Relaxed structures from a DFT study of Mo on Al's site in a stack of amorphous Al2O3 between Mo(110) electrodes

They can include metastable forms and reference structures, such as a clean host or a free molecule. Learned potentials proposed many of the starting structures, and made any amorphous part.

A periodic cell (Al65Mo81O99, net moment 2 μB), relaxed in r2SCAN:
245
Lattice="10.3305 0 0 -0.961 10.8722 0 0.2817 -0.5914 27.2371" pbc="T T T"
Mo 1.271 0.745 0.036
Mo 8.754 4.192 0.025
Mo 3.221 8.226 0.012
Mo 8.336 9.536 0.016
Mo 8.949 1.41 0.07
Mo 3.653 2.821 0.067
Mo 6.105 4.953 0.093
Mo 0.84 6.155 0.055
Mo 8.571 6.847 0.078
Mo 5.473 10.533 0.05
Mo 7.039 8.639 2.141
Mo 7.786 0.489 2.199
Mo 5.114 1.173 2.185
Mo 2.494 1.822 2.161
Mo -0.125 2.504 2.203
Mo 7.53 3.165 2.208
Mo 4.894 3.885 2.174
Mo 2.272 4.53 2.182
Mo -0.339 5.166 2.195
Mo 7.313 5.934 2.214
Mo 4.638 6.592 2.204
Mo 2.006 7.228 2.178
Mo -0.617 7.918 2.207
Mo 4.39 9.322 2.162
Mo 1.779 9.969 2.155
Mo -0.846 10.64 2.205
Mo 3.932 0.135 4.4
Mo 1.309 0.774 4.431
Mo 8.98 1.471 4.434
Mo 6.337 2.171 4.412
Mo 3.69 2.838 4.422
Mo 1.064 3.486 4.393
Mo 8.746 4.196 4.422
Mo 6.097 4.878 4.424
Mo 3.457 5.546 4.411
Mo 0.822 6.225 4.402
Mo 8.495 6.923 4.381
Mo 5.842 7.615 4.418
Mo 3.209 8.29 4.416
Mo 0.591 8.943 4.424
Mo 8.254 9.638 4.433
Mo 5.615 10.319 4.407
Mo 5.16 1.123 6.64
Mo -0.127 2.503 6.644
Mo 2.269 4.563 6.638
Mo -0.358 5.186 6.571
Mo 7.278 5.882 6.615
Mo 4.667 6.624 6.615
Mo -0.606 7.93 6.63
Mo 7.041 8.646 6.633
Mo 4.395 9.307 6.645
Mo -0.861 10.658 6.64
Mo 7.79 0.477 6.666
Mo 2.503 1.83 6.674
Mo 7.575 3.195 6.656
Mo 4.913 3.854 6.687
Mo 2.011 7.247 6.653
Mo 1.775 9.954 6.673
Mo 8.542 6.859 8.634
Mo 3.382 5.471 8.741
Mo 5.801 7.578 8.74
Mo 3.905 0.107 8.822
Mo 9.16 1.467 8.798
Mo 3.738 2.782 8.818
Mo 8.803 4.239 8.844
Mo 0.534 8.991 8.793
Mo 1.368 0.729 8.903
Mo 6.279 2.107 8.926
Mo 0.981 3.629 8.865
Mo 5.991 4.947 8.87
Mo 0.705 6.288 8.93
Mo 3.208 8.148 8.853
Mo 5.651 10.387 8.917
Mo 8.26 9.621 8.96
O 7.196 3.722 9.97
O 2.71 4.061 10.23
O 9.808 3.056 10.275
O 1.333 7.697 10.424
O 4.352 7.759 10.773
O 3.979 -0.196 11.047
Al 7.818 0.548 11.027
O 1.161 1.035 11.036
Al 8.302 7.759 11.021
Al 4.966 1.43 11.142
Al 9.465 10.449 11.136
O 5.525 4.982 11.216
Al 4.432 9.525 11.153
Al 5.341 6.618 11.647
Al 6.931 3.993 11.727
O 3.449 2.01 11.925
O 7.958 2.218 11.888
Al 2.591 3.499 11.889
Al 2.527 0.387 11.976
Al 9.577 3.207 12.149
O 8.543 4.723 12.134
O 6.952 7.274 12.06
Al 0.806 8.042 12.09
O 0.485 9.752 12.181
O 9.058 -0.09 12.298
O 9.523 7.336 12.383
O 0.955 3.686 12.548
O 5.856 1.073 12.75
O 4.048 9.426 12.947
Al 8.987 5.899 13.34
O 6.282 3.549 13.383
O 3.24 4.228 13.402
O 4.908 6.912 13.381
O 1.852 7.613 13.533
Al 7.363 2.099 13.595
O 2.985 0.255 13.747
Al 4.785 0.167 13.8
Al 6.618 7.4 13.814
Al 3.604 8.005 13.836
O 9.038 2.878 13.973
Al 7.886 10.377 13.982
Al 1.569 4.364 14.19
Al 4.748 3.755 14.256
O 0.135 5.609 14.269
O 7.02 8.95 14.303
O 7.621 6.089 14.487
O 7.711 0.725 14.688
O 10.411 -0.28 14.896
Al 1.861 -0.079 15.051
Al 1.146 6.845 15.058
O 4.551 2.263 15.154
O 1.02 3.154 15.292
O 5.148 5.109 15.379
O 2.363 5.622 15.441
O 4.333 10.464 15.353
O 3.775 7.888 15.609
Al 9.541 3.243 15.657
O 1.584 9.368 15.868
Al 6.871 -0.016 16.11
Al 6.838 5.296 16.056
Al 3.917 6.157 16.079
O 7.868 3.788 16.206
O 2.033 1.161 16.291
Al 3.715 1.667 16.549
Al 9.85 -0.027 16.577
Al 3.424 9.494 16.606
O 0.352 7.112 16.652
O 7.377 10.03 16.73
O 6.799 6.932 16.838
O 9.725 1.732 16.857
Al 1.376 2.761 17.074
O 0.103 4.139 17.225
O 6.65 1.313 17.267
Al 0.748 8.698 17.378
O 4.16 0.297 17.541
Al 6.95 3 17.636
O 5.117 9.613 17.572
O 3.146 2.986 17.652
O 6.103 4.533 17.708
O -0.426 9.971 17.651
O 4.09 6.3 17.82
Al 0.175 5.741 17.859
Mo 6.677 8.46 17.879
O 2.527 8.654 18.02
Al 5.615 0.402 18.627
Al 9.58 1.996 18.618
O 8.243 3.085 18.928
Al 2.974 7.118 18.857
O 0.912 2.39 19.01
Al 5.41 5.578 18.965
O 9.249 5.94 19.043
O 1.536 6.101 18.955
O 5.46 2.253 19.247
Al 3.879 3.038 19.27
O 0.404 8.432 19.256
O 9.43 0.456 19.384
O 7.93 8.669 19.355
O 5.738 7.299 19.491
Al 9.548 9.812 19.515
Al 2.129 9.606 19.623
Al 8.308 4.679 19.712
O 3.929 4.724 19.852
O 3.689 10.299 19.916
O 1.809 -0.126 20.027
O 6.852 0.389 19.979
O 6.651 4.949 20.174
Al 0.82 7.023 20.362
Al 1.532 1.553 20.464
O 2.53 8.014 20.452
O 3.177 2.168 20.678
Al 6.91 7.918 20.7
Al 8.443 -0.004 20.823
Al 6.399 1.914 20.876
O 9.117 4.483 21.329
O 9.048 9.974 21.343
Al 4.74 10.099 21.329
O 6.431 9.441 21.437
O 8.113 1.753 21.544
Al 3.19 5.019 21.465
O -0.394 7.454 21.598
O 5.588 3.273 21.71
O 1.869 6.129 21.673
O 0.543 1.989 21.941
Al 6.133 5.002 21.919
O 7.351 6.625 21.866
O 5.363 0.84 22.138
Al 9.319 2.887 22.136
O 4.569 5.901 22.121
Al 9.015 6.085 22.156
Al 4.13 2.402 22.29
Al 2.724 7.684 22.351
O 3.995 8.917 22.422
O 2.907 3.735 22.615
Al -0.404 9.085 22.661
O 1.266 8.312 23.391
O 1.42 -0.281 23.506
Al 0.696 1.303 23.68
O 6.169 4.758 23.74
O 8.435 8.85 23.698
O 9.227 3.468 23.781
O 8.924 6.11 23.891
O 9.302 0.934 24.045
O 4.367 2.158 24.047
Al 4.802 6.005 23.966
O 5.902 7.424 23.968
O 5.788 10.244 23.979
Al 5.504 0.71 24.081
O 3.345 7.156 24.059
Al 7.639 7.311 24.212
Al 4.654 8.793 24.181
Al 2.374 3.949 24.337
Al 7.512 10.262 24.277
O 1.162 5.311 24.429
O 3.355 10.214 24.642
O 6.732 1.983 24.653
O 1.461 2.493 24.71
Al 1.562 9.803 24.756
Al 5.494 3.427 24.852
O 3.927 4.681 24.893
Al 9.752 4.842 24.921
Al 1.679 7.033 24.88
Al 8.464 2.343 25.001
O 7.77 7.422 25.98
O 4.973 8.442 26.003
O 7.528 10.141 26.021
Mo 4.169 -0.363 27.121
Mo 1.287 2.812 27.066
Mo 3.77 4.99 27.124
Mo 0.896 8.39 27.123
Mo 6.574 1.697 27.178
Mo 6.106 7.028 27.219

A periodic cell (Al65Mo81O99, net moment 2 μB), relaxed in r2SCAN:
245
Lattice="10.3305 0 0 -0.961 10.8722 0 0.2817 -0.5914 27.2371" pbc="T T T"
Mo 1.237 0.735 0.021
Mo 8.721 4.177 0.031
Mo 3.188 8.208 0.014
Mo 5.445 10.514 0.043
Mo 8.92 1.399 0.057
Mo 3.616 2.804 0.069
Mo 6.083 4.947 0.089
Mo 0.806 6.147 0.059
Mo 8.524 6.844 0.056
Mo 7.016 8.633 2.134
Mo 7.761 0.481 2.191
Mo 5.089 1.162 2.18
Mo 2.464 1.817 2.163
Mo -0.148 2.496 2.197
Mo 7.506 3.157 2.201
Mo 4.871 3.876 2.172
Mo 2.246 4.524 2.184
Mo -0.368 5.166 2.189
Mo 7.284 5.928 2.205
Mo 4.613 6.584 2.206
Mo 1.981 7.225 2.18
Mo -0.649 7.915 2.197
Mo 4.37 9.309 2.164
Mo 1.751 9.964 2.153
Mo -0.876 10.637 2.199
Mo 3.914 0.133 4.399
Mo 1.29 0.773 4.428
Mo 8.962 1.469 4.429
Mo 6.321 2.167 4.407
Mo 3.672 2.835 4.418
Mo 1.043 3.486 4.391
Mo 8.727 4.194 4.416
Mo 6.079 4.874 4.421
Mo 3.439 5.544 4.409
Mo 0.801 6.226 4.397
Mo 8.475 6.923 4.376
Mo 5.826 7.611 4.415
Mo 3.19 8.29 4.413
Mo 0.57 8.943 4.421
Mo 8.236 9.637 4.427
Mo 5.598 10.316 4.401
Mo 5.149 1.124 6.633
Mo -0.137 2.506 6.641
Mo 2.258 4.567 6.632
Mo -0.37 5.189 6.567
Mo 7.267 5.883 6.611
Mo 4.656 6.626 6.61
Mo 1.997 7.252 6.649
Mo -0.62 7.934 6.627
Mo 7.03 8.65 6.629
Mo 4.384 9.309 6.642
Mo -0.874 10.662 6.638
Mo 7.782 0.48 6.663
Mo 2.492 1.832 6.671
Mo 7.565 3.198 6.651
Mo 4.904 3.855 6.681
Mo 1.762 9.959 6.672
Mo 8.533 6.866 8.63
Mo 3.381 5.482 8.731
Mo 5.794 7.586 8.733
Mo 3.902 0.112 8.819
Mo 9.158 1.474 8.8
Mo 3.736 2.787 8.811
Mo 8.804 4.248 8.839
Mo 3.2 8.152 8.849
Mo 0.525 8.998 8.793
Mo 1.363 0.737 8.905
Mo 6.282 2.117 8.92
Mo 0.985 3.637 8.857
Mo 5.993 4.95 8.864
Mo 0.7 6.299 8.928
Mo 5.653 10.4 8.912
Mo 8.259 9.631 8.961
O 7.202 3.725 9.969
O 2.721 4.078 10.216
O 9.823 3.083 10.272
O 1.338 7.709 10.423
O 4.359 7.766 10.758
O 3.99 -0.192 11.046
Al 7.816 0.56 11.045
O 1.159 1.044 11.04
Al 8.338 7.763 11.017
Al 4.98 1.437 11.129
Al 4.445 9.531 11.137
Al 9.468 10.457 11.148
O 5.548 5.002 11.21
Al 5.362 6.639 11.632
Al 6.956 4.019 11.722
O 3.461 2.021 11.897
O 8.005 2.236 11.893
Al 2.63 3.523 11.877
Al 2.54 0.403 11.97
Al 9.614 3.245 12.145
O 8.562 4.756 12.134
O 6.969 7.319 12.051
Al 0.827 8.059 12.093
O 0.5 9.767 12.184
O 9.047 -0.116 12.308
O 9.544 7.352 12.396
O 0.996 3.722 12.536
O 5.885 1.097 12.727
O 4.096 9.428 12.94
O 6.322 3.58 13.382
O 3.294 4.242 13.385
Al 9.006 5.918 13.359
O 4.931 6.927 13.362
O 1.878 7.634 13.534
Al 7.419 2.151 13.595
O 3.037 0.271 13.729
Al 4.833 0.164 13.775
Al 6.632 7.431 13.795
Al 3.634 8.017 13.841
O 9.084 2.939 13.978
Al 7.912 10.39 14.01
Al 1.627 4.378 14.179
Al 4.796 3.8 14.266
O 0.156 5.608 14.278
O 7.048 8.953 14.379
O 7.641 6.147 14.51
O 7.743 0.773 14.67
O 10.472 -0.222 14.86
Al 1.934 -0.069 15.048
Al 1.178 6.844 15.047
O 4.606 2.328 15.187
O 1.088 3.17 15.279
O 4.383 10.521 15.345
O 5.207 5.17 15.372
O 2.42 5.645 15.4
O 3.865 7.918 15.608
Al 9.626 3.344 15.654
O 1.7 9.4 15.87
Al 6.897 0.095 16.111
Al 6.877 5.313 16.078
Al 3.948 6.182 16.091
O 7.937 3.853 16.199
O 2.085 1.179 16.28
Al 9.971 0.108 16.545
Al 3.763 1.69 16.558
O 0.445 7.144 16.64
Al 3.506 9.522 16.621
O 7.465 10.199 16.676
O 9.811 1.843 16.878
Al 1.408 2.785 17.091
O 7.016 6.826 17.074
O 0.227 4.241 17.194
O 6.737 1.379 17.319
Al 0.856 8.722 17.369
O 4.253 0.329 17.542
O 5.242 9.668 17.531
Al 7.056 3.071 17.623
Mo 6.885 8.556 17.634
O -0.304 10.051 17.552
O 3.176 2.956 17.695
O 6.088 4.506 17.727
O 4.184 6.314 17.793
Al 0.406 5.8 17.895
O 2.641 8.703 18.082
Al 5.692 0.412 18.66
Al 9.592 2.04 18.67
O 8.334 3.23 18.883
O 0.92 2.463 19.043
Al 5.34 5.521 19.025
O 1.765 6.243 18.964
Al 3.283 7.237 19.032
O 0.372 8.452 19.136
O 7.919 8.947 19.143
O 9.55 5.98 19.185
O 5.483 2.155 19.348
Al 3.898 2.929 19.318
O 9.453 0.484 19.362
Al -0.674 9.899 19.392
Al 2.15 9.684 19.627
Al 8.404 4.787 19.741
O 3.955 4.593 19.877
O 3.737 10.303 19.913
O 1.817 -0.057 19.954
O 4.892 7.14 19.958
O 6.929 0.301 20.096
O 6.711 5.058 20.185
Al 0.774 7.064 20.271
Al 7.459 10.188 20.447
Al 1.484 1.585 20.486
O 2.272 8.236 20.631
O 3.155 2.103 20.732
Al 6.432 1.898 20.941
O 9.07 9.902 21.229
Al 4.795 10.104 21.302
O 9.193 4.625 21.364
O 6.326 9.139 21.371
O 8.001 2.196 21.543
Al 3.257 5.034 21.451
O 1.958 6.149 21.647
O -0.361 7.48 21.612
O 5.516 3.258 21.725
Al 5.64 7.516 21.657
O 0.519 2.04 21.958
Al 6.246 4.85 22.009
Al 9.333 3.022 22.14
O 7.23 6.52 22.096
O 5.358 0.793 22.158
O 4.696 5.88 22.177
Al 8.976 6.185 22.162
Al 4.086 2.382 22.299
O 4.136 8.678 22.318
Al 2.573 7.714 22.362
O 2.924 3.77 22.617
Al -0.454 9.082 22.6
O 1.367 -0.282 23.46
O 1.231 8.315 23.48
O 8.385 8.858 23.647
Al 0.641 1.307 23.656
O 9.232 3.502 23.827
O 6.137 4.68 23.855
O 8.975 6.167 23.909
O 5.837 7.441 23.851
O 5.749 10.193 23.938
O 9.254 0.942 24.038
O 4.32 2.1 24.049
Al 5.473 0.666 24.056
Al 4.782 5.942 24.081
O 3.325 7.132 24.068
Al 7.609 7.292 24.141
Al 4.585 8.77 24.215
Al 7.475 10.263 24.247
Al 2.324 3.938 24.305
O 1.155 5.312 24.444
O 3.308 10.142 24.505
O 6.689 1.926 24.686
O 1.434 2.479 24.704
Al 1.503 9.814 24.737
Al 5.423 3.339 24.904
O 3.865 4.619 24.93
Al 9.742 4.879 24.927
Al 1.668 7.022 24.915
Al 8.426 2.342 24.977
O 7.702 7.408 25.925
O 4.956 8.409 25.984
O 7.488 10.142 25.998
Mo 1.254 2.803 27.069
Mo 3.73 4.975 27.137
Mo 0.858 8.382 27.139
Mo 4.129 -0.391 27.155
Mo 6.537 1.68 27.168
Mo 6.082 7.016 27.209
Mo 8.57 8.927 27.227

A periodic cell (Al65Mo81O99, net moment 3 μB), relaxed in r2SCAN:
245
Lattice="10.3305 0 0 -0.961 10.8722 0 0.2817 -0.5914 27.2371" pbc="T T T"
Mo 1.261 0.742 0.035
Mo 8.742 4.189 0.004
Mo 0.829 6.152 0.047
Mo 3.211 8.222 0.009
Mo 8.327 9.53 0.007
Mo 5.466 10.536 0.048
Mo 8.94 1.415 0.063
Mo 3.641 2.819 0.066
Mo 6.093 4.954 0.092
Mo 8.558 6.844 0.068
Mo 7.03 8.636 2.137
Mo 7.775 0.489 2.195
Mo 5.103 1.173 2.184
Mo 2.481 1.819 2.16
Mo -0.14 2.505 2.199
Mo 7.519 3.167 2.204
Mo 4.883 3.886 2.174
Mo 2.26 4.53 2.181
Mo -0.35 5.167 2.189
Mo 7.304 5.932 2.211
Mo 4.628 6.592 2.205
Mo 1.997 7.226 2.177
Mo -0.627 7.917 2.206
Mo 4.381 9.319 2.161
Mo 1.769 9.967 2.155
Mo -0.857 10.639 2.202
Mo 3.923 0.129 4.4
Mo 1.298 0.772 4.431
Mo 8.968 1.47 4.43
Mo 6.327 2.169 4.411
Mo 3.678 2.837 4.421
Mo 1.051 3.488 4.393
Mo 8.732 4.199 4.427
Mo 6.085 4.878 4.427
Mo 3.446 5.546 4.417
Mo 0.81 6.225 4.406
Mo 8.481 6.922 4.385
Mo 5.834 7.61 4.424
Mo 3.199 8.287 4.422
Mo 0.579 8.938 4.426
Mo 8.243 9.635 4.434
Mo 5.606 10.315 4.407
Mo 5.152 1.119 6.633
Mo -0.139 2.501 6.645
Mo 2.259 4.561 6.641
Mo -0.375 5.19 6.582
Mo 7.269 5.89 6.64
Mo 4.656 6.622 6.632
Mo -0.626 7.926 6.645
Mo 7.026 8.643 6.644
Mo -0.874 10.655 6.635
Mo 7.781 0.472 6.668
Mo 2.492 1.826 6.668
Mo 7.563 3.196 6.657
Mo 4.902 3.854 6.685
Mo 2 7.241 6.664
Mo 4.39 9.295 6.655
Mo 1.765 9.944 6.678
Mo 8.523 6.873 8.682
Mo 3.896 0.103 8.813
Mo 9.154 1.462 8.794
Mo 3.734 2.765 8.814
Mo 3.378 5.464 8.757
Mo 5.775 7.573 8.785
Mo 0.514 8.993 8.791
Mo 1.354 0.721 8.9
Mo 6.284 2.116 8.913
Mo 0.971 3.628 8.861
Mo 8.787 4.239 8.853
Mo 5.984 4.952 8.889
Mo 0.692 6.281 8.925
Mo 3.196 8.114 8.895
Mo 5.644 10.397 8.919
Mo 8.235 9.598 8.973
O 7.178 3.714 9.987
O 2.7 4.027 10.215
O 9.805 3.055 10.261
O 1.363 7.711 10.387
O 4.457 7.756 10.828
O 1.168 1.027 11.012
O 3.014 10.632 10.993
Al 7.797 0.555 11.056
Al 4.968 1.394 11.112
Al 9.455 10.45 11.13
O 5.557 5.06 11.218
Al 8.216 7.739 11.151
Al 4.464 9.525 11.207
Al 6.947 4.049 11.741
Al 5.376 6.646 11.849
O 3.456 1.967 11.887
O 7.988 2.216 11.874
Al 2.563 3.445 11.872
Al 2.532 0.342 11.951
O 8.57 4.735 12.15
Al 0.824 8.027 12.074
O 0.474 9.731 12.12
Al 9.584 3.213 12.159
O 9.053 -0.1 12.284
O 6.975 7.222 12.289
O 9.552 7.322 12.354
O 0.953 3.679 12.539
O 5.872 1.059 12.682
O 4.063 9.491 12.958
O 6.279 3.515 13.342
O 3.254 4.158 13.35
Al 9.042 5.917 13.369
O 1.883 7.654 13.485
Al 7.396 2.101 13.584
O 4.869 6.911 13.554
O 2.944 0.229 13.709
Al 4.759 0.322 13.865
Al 3.59 8.099 13.86
O 9.052 2.865 13.963
Al 7.888 10.383 13.982
Al 4.72 3.611 14.191
Al 1.618 4.404 14.199
O 0.241 5.674 14.246
Al 6.576 7.34 14.256
O 7.109 8.935 14.314
O 7.746 5.988 14.585
O 7.676 0.712 14.661
O 10.398 -0.232 14.887
Al 1.836 -0.048 15.038
O 4.527 2.02 14.973
Al 1.329 6.869 15.079
O 1.015 3.193 15.281
O 4.319 10.415 15.334
O 5.107 4.775 15.424
O 2.513 5.602 15.392
O 3.534 7.905 15.62
Al 9.526 3.212 15.661
O 1.531 9.426 15.881
Al 6.784 5.19 15.982
Al 4.179 6.225 16.007
Al 6.855 -0.064 16.099
O 6.039 6.976 16.097
O 7.817 3.672 16.18
O 2.045 1.201 16.261
Al 3.739 1.626 16.517
Al 9.828 -0.028 16.576
O 0.427 7.106 16.64
Al 3.395 9.486 16.603
O 7.37 10.022 16.71
O 9.721 1.725 16.842
Al 1.421 2.8 17.038
O 6.59 1.302 17.228
O 0.089 4.123 17.24
Al 0.725 8.715 17.363
O 5.081 9.591 17.535
O 4.134 0.284 17.553
O 3.221 2.991 17.587
Al 6.91 2.986 17.673
O 6.289 4.689 17.744
O -0.442 9.985 17.657
Al 0.108 5.754 17.821
O 4.064 6.256 17.819
Mo 6.681 8.365 17.795
O 2.492 8.648 18.018
Al 5.639 0.323 18.58
Al 9.622 2.051 18.588
O 9.019 5.981 18.791
Al 2.888 7.064 18.773
O 8.24 3.076 18.931
O 0.976 2.408 18.967
Al 5.38 5.594 18.986
O 1.432 6.072 18.998
O 5.512 2.353 19.187
Al 3.879 3.034 19.241
O 0.387 8.432 19.262
O 9.483 0.533 19.412
O 7.923 8.773 19.369
O 5.805 7.286 19.451
Al 9.525 9.818 19.509
Al 8.227 4.716 19.616
Al 2.135 9.598 19.604
O 3.899 4.716 19.853
O 3.695 10.291 19.908
O 1.817 -0.14 20.034
O 6.845 0.424 19.953
O 6.608 4.939 20.213
Al 1.536 1.543 20.427
Al 0.859 7.076 20.4
O 2.538 7.995 20.435
O 3.197 2.148 20.65
Al 6.938 7.97 20.66
Al 8.44 0.009 20.783
Al 6.411 1.954 20.836
O 9.132 4.539 21.228
Al 4.736 10.112 21.322
O 6.419 9.47 21.439
O 9.043 10.012 21.364
O 8.103 1.783 21.534
Al 3.17 5.018 21.461
O -0.398 7.472 21.594
O 5.573 3.271 21.724
O 1.867 6.144 21.71
O 0.545 2.016 21.907
Al 6.108 5.007 21.93
O 7.338 6.67 21.864
O 5.355 0.843 22.135
Al 9.322 2.936 22.052
O 4.544 5.904 22.134
Al 8.994 6.103 22.118
Al 4.121 2.388 22.27
Al 2.743 7.684 22.349
O 3.99 8.932 22.428
O 2.887 3.721 22.599
Al -0.417 9.11 22.652
O 1.266 8.328 23.397
O 1.414 -0.259 23.508
Al 0.675 1.327 23.64
O 9.221 3.482 23.718
O 8.435 8.858 23.705
O 6.156 4.769 23.752
O 8.918 6.111 23.861
O 4.349 2.159 24.04
Al 4.787 6.013 23.974
O 5.888 7.43 23.977
O 5.78 10.252 23.993
Al 5.497 0.717 24.057
O 9.295 0.942 24.052
O 3.339 7.17 24.075
Al 7.631 7.313 24.181
Al 4.649 8.802 24.182
Al 2.362 3.945 24.316
Al 7.507 10.269 24.269
O 1.157 5.313 24.441
O 6.716 1.993 24.657
O 1.437 2.501 24.705
Al 1.556 9.816 24.738
O 3.348 10.225 24.654
Al 5.47 3.427 24.839
O 3.907 4.68 24.89
Al 9.736 4.841 24.886
Al 1.662 7.044 24.864
Al 8.457 2.362 24.954
O 7.762 7.414 25.964
O 4.962 8.446 26.01
O 7.522 10.145 26.02
Mo 4.16 -0.362 27.115
Mo 1.275 2.81 27.055
Mo 3.76 4.988 27.12
Mo 0.886 8.388 27.124
Mo 6.567 1.7 27.173
Mo 6.102 7.03 27.213
